Relaxed structures: I4/mmm BaO2(110) on Pc Ag2ZnSiO4(010)

2 cells of BaO2(110) on 1 of Ag2ZnSiO4(010), with [1-10] along [100]; the film is strained by +2.5% and +0.6% in the plane and −0.5% along its normal. The learned potential PET-MAD placed the film on the substrate, for up to three pairs of terminations. DFT then relaxed up to 6 Å on each side of the interface, with the rest of the substrate held and the rest of the film rigid, and the same atoms of each slab alone.

The slab of Pc Ag2ZnSiO4(010) alone (20 Ag, 40 O, 10 Si and 10 Zn atoms), relaxed in r2SCAN+rVV10:
80
Lattice="5.4185 0 0 -0.1169 6.9467 0 0 0 40.32" pbc="T T F"
O 2.254 6.5 7.304
O 1.981 3.814 7.656
Ag 0.22 0.048 7.767
Ag 2.627 1.662 7.803
Zn 0.157 3.638 8.031
O 4.333 5.029 8.037
Si 2.706 5.21 8.153
O 4.94 2.003 8.758
O 2.274 5.394 9.747
Si -0.013 1.705 10.312
O 1.584 1.45 10.42
Ag -0.053 5.235 10.473
Ag 2.695 3.416 10.844
O 4.604 0.392 10.85
Zn 2.59 6.918 10.899
O 5.011 3.042 11.177
O 2.245 6.499 12.788
Zn -0.03 3.457 13.037
O 1.875 3.853 13.111
Ag -0.05 6.924 13.083
Ag 2.66 1.725 13.582
O 4.268 4.944 13.566
Si 2.656 5.177 13.669
O 4.977 1.953 14.194
O 2.209 5.426 15.223
Si 0.005 1.704 15.748
Ag 5.311 5.198 15.834
O 1.617 1.471 15.851
O 4.642 0.38 16.306
Ag 2.718 3.451 16.334
Zn 2.621 6.93 16.38
O 5.013 3.026 16.628
O 2.245 6.499 18.247
Zn -0.03 3.457 18.496
Ag -0.05 6.924 18.542
O 1.875 3.853 18.569
Ag 2.66 1.725 19.041
O 4.268 4.944 19.025
Si 2.656 5.177 19.128
O 4.977 1.953 19.653
O 2.209 5.426 20.682
Si 0.005 1.704 21.207
O 1.617 1.471 21.31
Ag 5.311 5.198 21.293
O 4.642 0.38 21.765
Ag 2.718 3.451 21.793
Zn 2.621 6.93 21.839
O 5.013 3.026 22.087
O 2.245 6.499 23.707
Zn -0.03 3.457 23.955
O 1.875 3.853 24.029
Ag -0.05 6.924 24.001
Ag 2.66 1.725 24.5
O 4.268 4.944 24.484
Si 2.656 5.177 24.587
O 4.977 1.953 25.112
O 2.209 5.426 26.141
Si 0.005 1.704 26.666
O 1.617 1.471 26.769
Ag 5.311 5.198 26.752
O 4.642 0.38 27.224
Ag 2.718 3.451 27.252
Zn 2.621 6.93 27.298
O 5.013 3.026 27.546
O 2.242 6.517 29.165
Zn 5.348 3.43 29.443
O 1.829 3.859 29.484
Ag -0.075 6.856 29.472
Ag 2.718 1.77 29.864
O 4.226 4.913 29.925
Si 2.627 5.173 30.026
O 5.042 1.886 30.572
O 2.173 5.464 31.582
Si 0.045 1.725 32.167
Zn 2.911 0.16 32.3
O 1.669 1.542 32.288
Ag 5.251 5.136 32.479
Ag 2.848 3.494 32.578
O 4.731 0.342 32.686
O 5.017 3.029 32.998

The strained slab of I4/mmm BaO2(110) alone (14 Ba and 28 O atoms), relaxed in r2SCAN+rVV10:
42
Lattice="5.4185 0 0 -0.1169 6.9467 0 0 0 30.24" pbc="T T F"
Ba 0.182 0.298 7.178
O 2.884 1.044 7.176
O 0.126 3.027 7.177
Ba 2.833 3.772 7.178
O 0.116 4.518 7.176
O 2.777 6.5 7.177
Ba 2.893 0.299 9.78
O 0.187 1.043 9.772
O 2.829 3.031 9.774
Ba 0.125 3.773 9.78
O 2.838 4.516 9.772
O 0.061 6.504 9.774
Ba 0.188 0.304 12.454
O 2.933 1.044 12.453
O 0.086 3.032 12.455
Ba 2.838 3.777 12.454
O 0.165 4.517 12.453
O 2.737 6.506 12.455
Ba 2.897 0.304 15.121
O 0.223 1.044 15.12
O 2.795 3.032 15.122
Ba 0.129 3.777 15.121
O 2.874 4.517 15.12
O 0.028 6.506 15.122
Ba 0.188 0.304 17.787
O 2.933 1.044 17.787
O 0.086 3.032 17.789
Ba 2.838 3.777 17.787
O 0.165 4.517 17.787
O 2.737 6.506 17.789
Ba 2.892 0.299 20.456
O 0.183 1.046 20.488
O 2.828 3.03 20.485
Ba 0.124 3.772 20.456
O 2.834 4.52 20.488
O 0.06 6.503 20.485
Ba 0.179 0.298 23.074
O 2.882 1.041 23.061
O 0.12 3.028 23.058
Ba 2.829 3.771 23.074
O 0.115 4.514 23.061
O 2.771 6.501 23.058
